Relaxed structures from a DFT study of interstitial W in SiC (P63mc)

They can include metastable forms and reference structures, such as a clean host or a free molecule. Learned potentials proposed many of the starting structures, and made any amorphous part.

A periodic cell (C48Si48W, charge +2), relaxed in HSE06:
97
Lattice="0 0 10.0772 9.2335 5.3309 0 0 10.6619 0" pbc="T T T"
Si 7.704 13.326 -0.001
C 1.529 2.707 1.841
C 4.738 2.741 1.821
C 7.595 8.058 1.844
C 3.09 5.324 1.885
C 6.173 5.347 1.889
C 1.539 7.894 1.851
C 4.601 8 1.889
C 0.01 10.666 1.895
C 3.084 10.652 1.861
C 6.144 10.68 1.886
C 9.223 10.654 1.886
C 7.713 13.336 1.891
Si 3.235 1.881 2.12
Si 9.055 7.203 2.371
Si 7.688 4.44 2.538
Si 1.54 4.471 2.517
Si 4.637 4.481 2.525
Si 3.094 7.08 2.526
Si 6.116 7.111 2.525
Si 1.522 9.567 2.463
Si 4.627 9.769 2.526
Si 7.673 9.81 2.524
Si 6.192 12.441 2.524
Si 9.214 12.409 2.526
W 1.618 0.97 3.376
C 4.613 4.439 4.41
C 1.533 4.455 4.405
C 3.075 7.101 4.414
C 6.151 7.102 4.411
C 4.627 9.751 4.412
C 7.687 9.776 4.411
C 6.146 12.436 4.41
C 9.229 12.433 4.414
C 7.668 15.083 4.421
C 9.175 7.083 4.49
C 1.513 9.726 4.485
C 3.113 12.415 4.594
Si 3.083 5.331 5.041
Si 6.145 5.331 5.044
Si 4.614 7.977 5.044
Si 6.155 10.663 5.041
Si 9.22 10.664 5.042
Si 7.689 13.311 5.045
Si 4.641 2.682 5.078
Si 1.532 2.752 5.116
Si 1.538 7.963 5.064
Si 7.665 8.01 5.053
Si 3.155 10.602 5.137
Si 9.148 15.937 5.128
C 3.08 5.325 6.922
C 6.156 5.333 6.925
C 1.537 7.979 6.942
C 4.612 7.987 6.925
C 7.684 7.997 6.933
C 6.153 10.663 6.923
C 9.227 10.657 6.922
C 7.699 13.32 6.926
C 1.531 2.672 6.966
C 3.083 10.636 6.983
C 4.63 13.332 6.951
C 9.223 15.979 6.973
Si 3.09 3.563 7.561
Si 1.537 6.199 7.554
Si 4.618 6.215 7.558
Si 7.682 6.223 7.569
Si 0 8.863 7.573
Si 3.079 8.854 7.575
Si 6.14 8.889 7.55
Si 9.213 8.895 7.561
Si 1.536 11.541 7.56
Si 7.693 11.548 7.558
Si 4.63 11.55 7.565
Si 6.176 14.224 7.551
C 1.538 0.889 9.447
C 3.087 3.557 9.447
C 6.192 3.575 9.433
C 1.539 6.197 9.443
C 6.134 8.897 9.44
C 9.217 8.892 9.446
C 4.62 6.218 9.454
C 7.696 6.228 9.461
C 0.008 8.879 9.464
C 3.075 8.868 9.459
C 4.621 11.557 9.454
C 7.694 11.553 9.454
Si 1.527 2.673 10.017
Si 4.662 2.693 9.996
Si 1.539 7.964 10.041
Si 7.664 8.016 10.028
Si 3.074 10.651 10.03
Si 3.083 5.33 10.071
Si 6.16 5.34 10.075
Si 4.613 7.991 10.075
Si 0.005 10.662 10.055
Si 6.155 10.668 10.072
Si 9.227 10.662 10.072

A periodic cell (C48Si48W, charge +1, net moment 1 μB), relaxed in HSE06:
97
Lattice="0 0 10.0772 9.2335 5.3309 0 0 10.6619 0" pbc="T T T"
C 4.733 2.732 1.829
C 1.537 7.864 1.829
C 7.58 8.06 1.829
C 1.541 2.693 1.897
C 3.088 5.314 1.886
C 6.166 5.346 1.886
C 4.598 7.992 1.886
C 3.103 10.648 1.897
C 9.221 10.646 1.886
C 6.147 10.678 1.886
C 7.714 13.328 1.886
C 9.212 15.98 1.899
Si 3.285 1.897 2.419
Si 9.019 7.227 2.442
Si 1.534 9.528 2.439
Si 7.682 4.435 2.531
Si 1.536 4.456 2.53
Si 4.64 4.477 2.524
Si 3.093 7.068 2.524
Si 6.111 7.111 2.523
Si 4.628 9.764 2.531
Si 7.668 9.806 2.523
Si 6.197 12.441 2.524
Si 9.214 12.399 2.523
W 1.543 0.891 3.32
C 4.627 4.447 4.412
C 7.671 4.429 4.415
C 1.536 4.465 4.414
C -0.001 7.094 4.413
C 3.075 7.093 4.413
C 6.142 7.115 4.413
C 4.635 9.76 4.414
C 7.68 9.779 4.413
C 6.165 12.445 4.412
C 3.153 1.822 4.473
C 9.147 7.149 4.464
C 1.53 9.679 4.465
Si 3.09 5.327 5.04
Si 6.15 5.343 5.04
Si 4.606 7.985 5.04
Si 6.158 10.674 5.04
Si 9.219 10.658 5.04
Si 7.702 13.317 5.04
Si 1.54 2.736 5.082
Si 4.648 2.683 5.058
Si 9.17 5.294 5.083
Si 1.538 7.958 5.057
Si 7.66 8.014 5.057
Si 3.139 10.627 5.082
C 1.537 2.668 6.945
C 4.632 2.674 6.94
C 3.083 5.323 6.924
C 6.158 5.338 6.924
C 9.232 5.33 6.945
C 1.539 7.976 6.939
C 4.608 7.994 6.924
C 7.677 8.005 6.939
C 3.079 10.658 6.945
C 6.152 10.669 6.924
C 9.227 10.655 6.924
C 7.702 13.325 6.924
Si 1.54 0.888 7.558
Si 3.088 3.556 7.56
Si 6.173 3.563 7.552
Si 1.539 6.198 7.552
Si 4.617 6.219 7.557
Si 7.688 6.227 7.56
Si 0.004 8.874 7.56
Si 3.075 8.873 7.561
Si 6.138 8.895 7.552
Si 9.223 8.887 7.561
Si 7.695 11.55 7.557
Si 4.624 11.557 7.56
C 6.181 3.568 9.437
C 1.54 6.191 9.438
C 6.132 8.899 9.438
C 1.54 0.888 9.456
C 3.083 3.551 9.454
C 4.617 6.219 9.452
C 7.696 6.224 9.454
C 0.005 8.883 9.454
C 3.074 8.882 9.455
C 9.229 8.882 9.455
C 4.617 11.555 9.454
C 7.695 11.55 9.452
Si 4.646 2.682 10.023
Si 1.538 7.962 10.025
Si 7.665 8.012 10.025
Si 0.004 0.002 10.072
Si 1.538 2.661 10.071
Si 3.082 5.324 10.073
Si 6.159 5.337 10.073
Si 4.609 7.994 10.073
Si 3.074 10.663 10.071
Si 6.152 10.668 10.073
Si 9.228 10.655 10.073
Si 7.702 13.326 10.073

A periodic cell (C48Si48W), relaxed in HSE06:
97
Lattice="0 0 10.0772 9.2335 5.3309 0 0 10.6619 0" pbc="T T T"
Si 0.01 0.005 0.031
Si 1.539 2.654 0.033
Si 3.082 5.32 0.012
Si 6.163 5.338 0.011
Si 4.606 7.997 0.011
Si 3.069 10.667 0.032
Si 6.149 10.669 0.012
Si 9.23 10.651 0.012
Si 7.706 13.329 0.011
C 1.537 7.86 1.828
C 7.575 8.062 1.827
C 4.735 13.395 1.828
C 1.54 2.679 1.942
C 3.089 5.31 1.902
C 6.169 5.349 1.901
C 4.593 7.995 1.9
C 9.221 10.641 1.901
C 3.093 10.652 1.94
C 6.144 10.681 1.901
C 7.718 13.329 1.901
C 9.221 15.983 1.938
Si 3.308 1.91 2.509
Si 4.645 4.473 2.537
Si 3.088 7.066 2.536
Si 6.111 7.116 2.536
Si 9.003 7.239 2.499
Si 1.537 9.509 2.499
Si 7.663 9.802 2.536
Si 6.197 12.447 2.537
Si 9.219 12.395 2.536
Si 1.537 4.445 2.555
Si 7.691 4.44 2.554
Si 4.62 9.769 2.556
W 1.542 11.546 3.396
C 3.226 1.865 4.433
C 7.686 4.437 4.436
C 1.54 4.453 4.435
C 4.645 4.457 4.427
C 0.002 7.077 4.427
C 3.077 7.077 4.427
C 6.13 7.125 4.427
C 9.088 7.194 4.429
C 1.539 9.603 4.428
C 4.627 9.768 4.435
C 7.667 9.788 4.427
C 6.182 12.455 4.427
Si 1.542 2.689 5.065
Si 4.669 2.695 5.074
Si 3.095 5.314 5.051
Si 6.164 5.353 5.051
Si 1.54 7.938 5.069
Si 4.595 7.992 5.051
Si 7.645 8.025 5.068
Si 9.22 10.644 5.05
Si 3.1 10.652 5.065
Si 6.149 10.684 5.051
Si 7.718 13.323 5.051
Si 9.215 15.981 5.066
C 1.54 2.659 6.94
C 3.087 5.319 6.937
C 6.163 5.341 6.938
C 4.604 7.995 6.937
C 0.007 10.665 6.94
C 3.074 10.664 6.94
C 6.151 10.674 6.937
C 9.227 10.65 6.937
C 7.708 13.327 6.938
C 4.641 2.679 6.961
C 1.54 7.968 6.958
C 7.671 8.01 6.956
Si 3.086 3.549 7.569
Si 1.541 6.191 7.565
Si 4.618 6.219 7.569
Si 7.696 6.228 7.566
Si 0.009 8.88 7.568
Si 3.073 8.88 7.568
Si 6.134 8.899 7.565
Si 9.228 8.88 7.567
Si 1.541 11.55 7.563
Si 4.618 11.558 7.568
Si 7.696 11.55 7.569
Si 6.18 14.229 7.567
C 1.541 6.187 9.448
C 6.129 8.901 9.448
C 6.184 14.231 9.449
C 1.54 0.889 9.473
C 0.001 3.546 9.467
C 3.079 3.546 9.469
C 4.618 6.219 9.467
C 7.702 6.222 9.466
C 0.007 8.888 9.467
C 3.072 8.887 9.467
C 4.612 11.554 9.468
C 7.696 11.55 9.467
Si 4.646 2.682 10.038
Si 1.539 7.96 10.037
Si 7.665 8.012 10.036

A periodic cell (C48Si48W, charge -1, net moment 1 μB), relaxed in HSE06:
97
Lattice="0 0 10.0772 9.2335 5.3309 0 0 10.6619 0" pbc="T T T"
Si 0.008 0.004 0.019
Si 1.583 2.635 0.018
Si 3.08 5.326 0.012
Si 6.159 5.331 0.019
Si 4.608 7.996 0.019
Si 3.074 10.714 0.019
Si 6.154 10.665 0.013
Si 9.229 10.653 0.019
Si 7.697 13.328 0.019
Si 3.166 1.827 1.782
C 1.396 2.753 1.904
C 3.081 5.31 1.908
C 6.168 5.337 1.907
C 1.518 7.869 1.86
C 4.606 7.97 1.907
C 7.573 8.04 1.859
C 3.084 10.494 1.905
C 0.015 10.669 1.927
C 6.14 10.673 1.908
C 9.206 10.665 1.906
C 7.707 13.334 1.908
C 4.738 13.396 1.864
Si 4.632 4.444 2.544
Si 7.697 4.444 2.546
Si 3.082 7.074 2.533
Si 6.116 7.097 2.534
Si 9.048 7.232 2.483
Si 1.555 9.552 2.482
Si 7.669 9.793 2.533
Si 9.205 12.409 2.534
Si 6.165 12.45 2.544
Si 1.509 4.463 2.553
Si 4.621 9.737 2.554
W 1.721 0.993 3.325
C 7.674 4.43 4.433
C 1.54 4.47 4.441
C 4.625 4.452 4.431
C 0.007 7.107 4.431
C 3.082 7.107 4.427
C 6.158 7.113 4.431
C 4.641 9.759 4.441
C 7.696 9.777 4.426
C 6.169 12.441 4.431
C 9.179 7.12 4.456
C 1.523 9.719 4.456
C 3.124 1.803 4.695
Si 1.581 2.733 5.131
Si 4.635 2.675 5.08
Si 3.09 5.335 5.051
Si 6.151 5.339 5.055
Si 9.186 5.302 5.079
Si 1.549 7.987 5.065
Si 4.62 7.989 5.058
Si 7.692 8.009 5.064
Si 3.158 10.663 5.131
Si 6.167 10.669 5.05
Si 9.23 10.666 5.058
Si 7.7 13.318 5.055
C 3.083 5.332 6.929
C 6.16 5.338 6.941
C 4.612 7.989 6.942
C 6.16 10.664 6.929
C 9.225 10.66 6.942
C 7.704 13.326 6.941
C 9.228 15.988 6.944
C 1.512 2.681 6.992
C 1.54 7.981 6.952
C 7.682 8.003 6.951
C 3.079 10.63 6.992
C 4.646 13.343 6.969
Si 3.088 3.562 7.571
Si 1.54 6.202 7.569
Si 4.618 6.216 7.577
Si 7.693 6.225 7.579
Si 0.005 8.878 7.58
Si 3.078 8.864 7.602
Si 6.142 8.892 7.569
Si 9.216 8.894 7.602
Si 1.533 11.546 7.572
Si 4.63 11.553 7.572
Si 7.693 11.552 7.577
Si 6.176 14.226 7.581
C 1.51 0.871 9.439
C 3.088 3.586 9.44
C 4.651 11.542 9.441
C 1.538 6.2 9.457
C 4.62 6.219 9.473
C 7.696 6.224 9.475
C 0.006 8.882 9.475
C 3.078 8.875 9.476
C 6.139 8.892 9.457
C 9.225 8.889 9.476
C 7.697 11.552 9.473
C 6.187 14.233 9.453
Si 4.623 2.669 10.044
Si 1.543 7.971 10.06
Si 7.675 8.012 10.06

A periodic cell (C48Si48W, charge -2), relaxed in HSE06:
97
Lattice="0 0 10.0772 9.2335 5.3309 0 0 10.6619 0" pbc="T T T"
Si 0.008 0.004 0.028
Si 1.581 2.63 0.027
Si 3.078 5.321 0.013
Si 6.158 5.33 0.02
Si 4.603 7.997 0.02
Si 9.228 10.649 0.02
Si 3.069 10.716 0.027
Si 6.148 10.665 0.013
Si 7.696 13.328 0.02
Si 3.155 1.821 1.823
C 1.383 2.748 1.901
C 3.081 5.307 1.909
C 6.169 5.339 1.907
C 1.516 7.863 1.852
C 4.603 7.97 1.907
C 7.567 8.041 1.851
C 3.073 10.486 1.902
C 0.011 10.666 1.933
C 6.138 10.675 1.908
C 9.204 10.663 1.907
C 7.709 13.333 1.907
C 4.738 13.396 1.873
Si 4.635 4.446 2.547
Si 3.079 7.073 2.533
Si 6.116 7.101 2.535
Si 9.037 7.23 2.497
Si 1.547 9.543 2.497
Si 7.666 9.79 2.531
Si 9.209 12.407 2.535
Si 6.168 12.452 2.546
Si 7.7 4.445 2.551
Si 1.508 4.453 2.557
Si 4.612 9.742 2.558
W 1.705 0.983 3.32
C 7.684 4.436 4.436
C 1.546 4.458 4.446
C 4.641 4.472 4.43
C 0.016 7.1 4.433
C 3.085 7.102 4.425
C 6.156 7.125 4.433
C 9.158 7.14 4.442
C 1.53 9.691 4.442
C 4.634 9.771 4.446
C 7.693 9.782 4.424
C 6.195 12.444 4.43
C 3.172 12.492 4.732
Si 3.094 5.33 5.047
Si 6.164 10.675 5.047
Si 1.61 2.694 5.125
Si 0.003 5.326 5.054
Si 6.162 5.35 5.054
Si 9.215 5.319 5.055
Si 1.555 7.986 5.06
Si 4.614 8 5.054
Si 7.695 8.014 5.059
Si 3.139 10.707 5.126
Si 7.715 13.322 5.054
Si 4.659 13.35 5.064
C 3.084 5.329 6.928
C 6.163 5.341 6.942
C 4.607 7.99 6.941
C 6.158 10.666 6.928
C 9.224 10.655 6.94
C 7.708 13.327 6.943
C 9.229 15.989 6.934
C 1.506 2.673 6.993
C 1.539 7.974 6.953
C 7.675 8.006 6.952
C 3.069 10.628 6.993
C 4.66 13.351 6.97
Si 3.088 3.554 7.563
Si 1.538 6.196 7.567
Si 4.618 6.216 7.575
Si 7.696 6.226 7.575
Si 0.008 8.881 7.576
Si 3.072 8.866 7.599
Si 6.136 8.894 7.567
Si 9.214 8.888 7.599
Si 1.529 11.543 7.572
Si 4.623 11.558 7.563
Si 7.694 11.551 7.574
Si 6.18 14.228 7.586
C 1.507 0.869 9.441
C 3.084 3.583 9.436
C 4.647 11.54 9.438
C 1.536 6.194 9.454
C 4.618 6.218 9.472
C 7.695 6.223 9.472
C 0.005 8.882 9.473
C 3.076 8.873 9.474
C 6.133 8.893 9.454
C 9.222 8.888 9.473
C 7.695 11.551 9.472
C 6.182 14.23 9.459
Si 4.609 2.661 10.058
Si 1.542 7.968 10.058
Si 7.672 8.012 10.058

A periodic cell (C48Si48W, charge +6), relaxed in HSE06:
97
Lattice="0 0 10.0772 9.2335 5.3309 0 0 10.6619 0" pbc="T T T"
C 4.721 2.725 1.839
C 1.537 7.873 1.84
C 7.587 8.056 1.84
C 0.022 0.012 1.913
C 1.536 2.635 1.91
C 3.083 5.311 1.888
C 6.17 5.343 1.887
C 4.595 8.001 1.887
C 9.227 10.64 1.887
C 3.05 10.675 1.91
C 6.141 10.676 1.887
C 7.712 13.333 1.887
Si 3.231 1.865 2.162
Si 9.072 7.194 2.186
Si 1.533 9.59 2.19
Si 7.659 4.422 2.532
Si 1.537 4.479 2.533
Si 4.632 4.479 2.518
Si 3.1 7.073 2.518
Si 6.11 7.103 2.519
Si 4.647 9.754 2.533
Si 7.675 9.81 2.519
Si 6.194 12.433 2.518
Si 9.207 12.402 2.519
W 1.546 0.894 3.63
C 0.001 1.779 4.438
C 4.604 4.441 4.404
C 7.649 4.416 4.413
C 1.538 4.495 4.414
C 3.084 7.12 4.406
C 6.159 7.096 4.407
C 4.662 9.746 4.414
C 1.54 9.774 4.438
C 7.707 9.773 4.406
C 6.147 12.427 4.404
C 9.225 12.447 4.406
C 3.076 1.776 4.457
Si 4.687 2.706 5.068
Si 6.126 5.335 5.059
Si 3.097 5.354 5.058
Si 1.538 7.913 5.066
Si 4.626 7.967 5.058
Si 7.622 8.037 5.066
Si 6.185 10.667 5.058
Si 9.213 10.684 5.059
Si 7.683 13.299 5.059
Si 1.536 2.876 5.201
Si 3.257 10.553 5.201
Si 9.054 15.887 5.196
C 4.614 2.663 6.932
C 3.083 5.332 6.928
C 6.152 5.334 6.929
C 1.538 8 6.93
C 4.615 7.991 6.929
C 7.698 7.993 6.93
C 6.159 10.665 6.929
C 9.228 10.662 6.929
C 7.695 13.322 6.928
C 1.538 2.676 6.989
C 9.223 5.324 6.987
C 3.087 10.655 6.989
Si 1.539 0.887 7.56
Si 3.106 3.578 7.578
Si 6.173 3.563 7.553
Si 1.539 6.2 7.553
Si 4.617 6.219 7.571
Si 7.66 6.23 7.578
Si 3.086 8.848 7.579
Si 6.14 8.893 7.553
Si 9.206 8.909 7.579
Si 7.695 11.55 7.571
Si 4.652 11.561 7.578
Si 9.226 14.179 7.579
C 1.539 0.888 9.438
C 6.183 3.569 9.435
C 1.54 6.19 9.435
C 6.13 8.9 9.435
C 3.089 3.554 9.466
C 4.617 6.219 9.459
C 7.69 6.229 9.466
C 0.006 8.875 9.466
C 3.072 8.875 9.466
C 9.222 8.885 9.466
C 4.622 11.56 9.466
C 7.695 11.55 9.459
Si 1.537 2.668 9.986
Si 4.662 2.691 10.004
Si 9.23 5.328 9.99
Si 1.538 7.945 10.008
Si 7.649 8.021 10.008
Si 3.079 10.659 9.987
Si 3.083 5.335 10.073
Si 6.148 5.333 10.072
Si 4.617 7.988 10.073
Si 6.162 10.664 10.073
Si 9.227 10.666 10.073
Si 7.693 13.319 10.072

A periodic cell (C48Si48W, charge +5, net moment 1 μB), relaxed in HSE06:
97
Lattice="0 0 10.0772 9.2335 5.3309 0 0 10.6619 0" pbc="T T T"
C 4.734 2.733 1.816
C 1.532 7.874 1.839
C 7.585 8.051 1.839
C 0.012 0.007 1.908
C 1.519 2.638 1.91
C 3.077 5.306 1.889
C 6.165 5.342 1.888
C 4.589 7.996 1.887
C 9.22 10.637 1.887
C 3.045 10.658 1.91
C 6.134 10.674 1.889
C 7.71 13.329 1.888
Si 3.234 1.867 2.003
Si 9.033 7.175 2.339
Si 1.496 9.567 2.338
Si 7.665 4.425 2.533
Si 1.531 4.472 2.535
Si 4.629 4.475 2.518
Si 3.091 7.071 2.52
Si 6.106 7.103 2.518
Si 4.638 9.751 2.535
Si 7.668 9.803 2.52
Si 6.19 12.433 2.518
Si 9.205 12.398 2.518
W 1.721 0.993 3.554
C 4.607 4.439 4.407
C 7.667 4.426 4.414
C 1.532 4.493 4.419
C 3.082 7.113 4.408
C 6.161 7.096 4.406
C 9.224 7.1 4.403
C 4.658 9.741 4.419
C 1.528 9.769 4.405
C 7.701 9.774 4.408
C 6.147 12.431 4.407
C 9.226 12.449 4.405
C 3.115 1.798 4.525
Si 4.701 2.714 5.099
Si 3.092 5.348 5.057
Si 6.143 5.334 5.053
Si 9.118 5.264 5.139
Si 1.537 7.935 5.054
Si 4.629 7.958 5.056
Si 7.64 8.025 5.054
Si 6.178 10.665 5.056
Si 9.208 10.691 5.057
Si 7.69 13.314 5.053
Si 1.451 2.864 5.196
Si 3.206 10.486 5.196
C 3.082 5.33 6.929
C 6.156 5.336 6.925
C 1.541 7.999 6.925
C 4.616 7.988 6.929
C 7.699 7.996 6.924
C 6.157 10.665 6.929
C 9.226 10.665 6.929
C 7.699 13.324 6.925
C 1.533 2.677 6.989
C 4.625 2.67 6.955
C 9.229 5.328 6.96
C 3.085 10.65 6.989
Si 1.53 0.883 7.56
Si 3.099 3.576 7.577
Si 6.184 3.569 7.555
Si 1.539 6.205 7.552
Si 4.62 6.216 7.569
Si 7.675 6.227 7.569
Si 3.085 8.843 7.582
Si 6.144 8.891 7.552
Si 9.201 8.911 7.582
Si 4.647 11.556 7.577
Si 7.693 11.554 7.569
Si 9.231 14.194 7.569
C 1.533 0.885 9.443
C 6.196 3.576 9.43
C 1.537 6.194 9.436
C 6.133 8.896 9.436
C 3.083 3.55 9.466
C 4.616 6.215 9.459
C 7.694 6.228 9.46
C 0.007 8.879 9.46
C 3.073 8.868 9.466
C 9.217 8.888 9.466
C 4.616 11.556 9.466
C 7.691 11.551 9.459
Si 1.521 2.664 9.997
Si 4.676 2.699 9.981
Si 9.227 5.327 10.031
Si 1.533 7.953 10.022
Si 7.654 8.012 10.023
Si 3.068 10.647 9.997
Si 3.079 5.333 10.073
Si 6.155 5.338 10.072
Si 4.617 7.986 10.073
Si 6.158 10.661 10.073
Si 9.225 10.667 10.073
Si 7.701 13.322 10.072

A periodic cell (C48Si48W, charge +4, net moment 2 μB), relaxed in HSE06:
97
Lattice="0 0 10.0772 9.2335 5.3309 0 0 10.6619 0" pbc="T T T"
C 4.737 2.735 1.825
C 1.537 7.871 1.837
C 7.585 8.057 1.837
C 0.021 0.012 1.908
C 1.529 2.661 1.888
C 3.086 5.311 1.887
C 6.172 5.346 1.888
C 4.594 7.998 1.886
C 9.224 10.641 1.886
C 3.069 10.655 1.888
C 6.143 10.679 1.886
C 7.716 13.334 1.888
Si 3.245 1.874 2.115
Si 9.033 7.2 2.357
Si 1.519 9.554 2.356
Si 7.674 4.43 2.538
Si 1.538 4.472 2.532
Si 4.636 4.479 2.523
Si 3.096 7.071 2.522
Si 6.109 7.107 2.522
Si 4.642 9.758 2.532
Si 7.671 9.808 2.522
Si 6.197 12.437 2.522
Si 9.21 12.399 2.522
W 1.627 0.939 3.47
C 4.609 4.439 4.408
C 7.662 4.423 4.419
C 1.532 4.477 4.415
C 3.078 7.109 4.41
C 6.154 7.1 4.409
C 9.198 7.107 4.442
C 1.52 9.743 4.442
C 4.644 9.75 4.415
C 7.695 9.774 4.41
C 6.149 12.433 4.408
C 9.227 12.441 4.409
C 3.097 1.788 4.533
Si 4.669 2.695 5.079
Si 3.088 5.342 5.051
Si 6.138 5.334 5.052
Si 9.116 5.263 5.142
Si 1.536 7.943 5.06
Si 4.62 7.971 5.051
Si 7.646 8.02 5.06
Si 6.171 10.665 5.051
Si 9.214 10.676 5.052
Si 7.689 13.309 5.052
Si 1.517 2.813 5.159
Si 3.195 10.568 5.159
C 4.623 2.668 6.946
C 3.081 5.328 6.927
C 6.155 5.335 6.927
C 1.538 7.991 6.932
C 4.613 7.99 6.927
C 7.69 7.997 6.932
C 6.155 10.665 6.927
C 9.226 10.661 6.927
C 7.698 13.324 6.927
C 1.532 2.675 6.978
C 9.227 5.326 6.967
C 3.083 10.65 6.978
Si 1.536 0.886 7.56
Si 3.095 3.57 7.571
Si 6.176 3.565 7.552
Si 1.538 6.202 7.552
Si 4.618 6.217 7.564
Si 7.675 6.227 7.571
Si 3.082 8.853 7.572
Si 6.14 8.892 7.552
Si 9.208 8.903 7.572
Si 4.64 11.556 7.571
Si 7.694 11.551 7.564
Si 9.231 14.194 7.571
C 1.538 0.888 9.445
C 6.189 3.573 9.433
C 1.539 6.193 9.437
C 6.134 8.897 9.437
C 3.085 3.552 9.46
C 4.619 6.217 9.457
C 7.696 6.227 9.462
C 0.008 8.881 9.462
C 3.074 8.87 9.459
C 9.22 8.888 9.459
C 4.619 11.556 9.461
C 7.694 11.552 9.457
Si 0.002 0.001 10.037
Si 1.526 2.667 10.011
Si 4.665 2.693 9.993
Si 1.537 7.955 10.021
Si 7.658 8.015 10.021
Si 3.073 10.65 10.011
Si 3.082 5.332 10.071
Si 6.157 5.338 10.072
Si 4.615 7.989 10.072
Si 6.159 10.665 10.071
Si 9.227 10.664 10.072
Si 7.701 13.324 10.073

A periodic cell (C48Si48W, charge +2, net moment 2 μB), relaxed in HSE06:
97
Lattice="0 0 10.0772 9.2335 5.3309 0 0 10.6619 0" pbc="T T T"
C 4.729 2.73 1.824
C 1.533 7.844 1.824
C 7.558 8.067 1.824
C 0.005 0.003 1.913
C 1.523 2.684 1.904
C 3.085 5.304 1.886
C 6.17 5.344 1.885
C 4.592 7.988 1.885
C 3.088 10.638 1.904
C 9.215 10.644 1.885
C 6.137 10.682 1.885
C 7.714 13.334 1.886
Si 9.014 7.274 2.416
Si 1.575 9.501 2.419
Si 3.29 12.559 2.427
Si 7.687 4.438 2.533
Si 1.528 4.462 2.534
Si 4.641 4.474 2.521
Si 3.094 7.056 2.522
Si 6.104 7.105 2.521
Si 4.629 9.754 2.534
Si 7.658 9.813 2.522
Si 6.196 12.445 2.521
Si 9.206 12.395 2.521
W 1.538 0.888 3.348
C 3.14 1.813 4.437
C 4.624 4.444 4.41
C 7.68 4.434 4.416
C 1.539 4.47 4.418
C 3.078 7.093 4.411
C 6.144 7.11 4.41
C 9.158 7.158 4.449
C 1.546 9.683 4.449
C 4.641 9.759 4.418
C 7.682 9.781 4.411
C 6.161 12.445 4.41
C 9.23 12.428 4.41
Si 3.092 5.33 5.045
Si 6.153 5.339 5.044
Si 4.611 7.981 5.044
Si 6.163 10.675 5.045
Si 9.218 10.664 5.044
Si 7.701 13.32 5.045
Si 4.657 2.688 5.061
Si 1.527 2.76 5.105
Si 9.171 5.295 5.091
Si 1.538 7.945 5.059
Si 7.65 8.021 5.058
Si 3.155 10.604 5.105
C 0.001 0 6.946
C 4.627 2.671 6.937
C 3.084 5.324 6.924
C 6.158 5.336 6.925
C 1.539 7.981 6.937
C 4.61 7.993 6.924
C 7.681 8.004 6.936
C 6.154 10.67 6.924
C 9.227 10.657 6.924
C 7.701 13.326 6.925
C 1.538 2.668 6.951
C 3.08 10.659 6.951
Si 1.539 0.888 7.562
Si 3.09 3.56 7.564
Si 6.173 3.563 7.553
Si 1.54 6.198 7.551
Si 4.618 6.218 7.559
Si 7.687 6.226 7.562
Si 0.002 8.874 7.562
Si 3.078 8.868 7.564
Si 6.138 8.895 7.551
Si 9.219 8.892 7.564
Si 4.629 11.557 7.564
Si 7.695 11.551 7.559
C 6.179 3.567 9.436
C 1.539 6.19 9.435
C 6.13 8.899 9.435
C 1.543 0.89 9.458
C 3.082 3.55 9.456
C 4.618 6.218 9.453
C 7.699 6.224 9.457
C 0.006 8.886 9.457
C 3.072 8.881 9.457
C 9.227 8.881 9.457
C 4.616 11.555 9.456
C 7.694 11.552 9.453
Si 4.646 2.682 10.019
Si 1.536 7.957 10.018
Si 7.659 8.014 10.018
Si 0.008 0.004 10.07
Si 1.538 2.664 10.063
Si 3.082 5.324 10.071
Si 6.159 5.336 10.071
Si 4.609 7.992 10.071
Si 3.076 10.661 10.063
Si 6.152 10.668 10.071
Si 9.226 10.657 10.071
Si 7.701 13.327 10.071
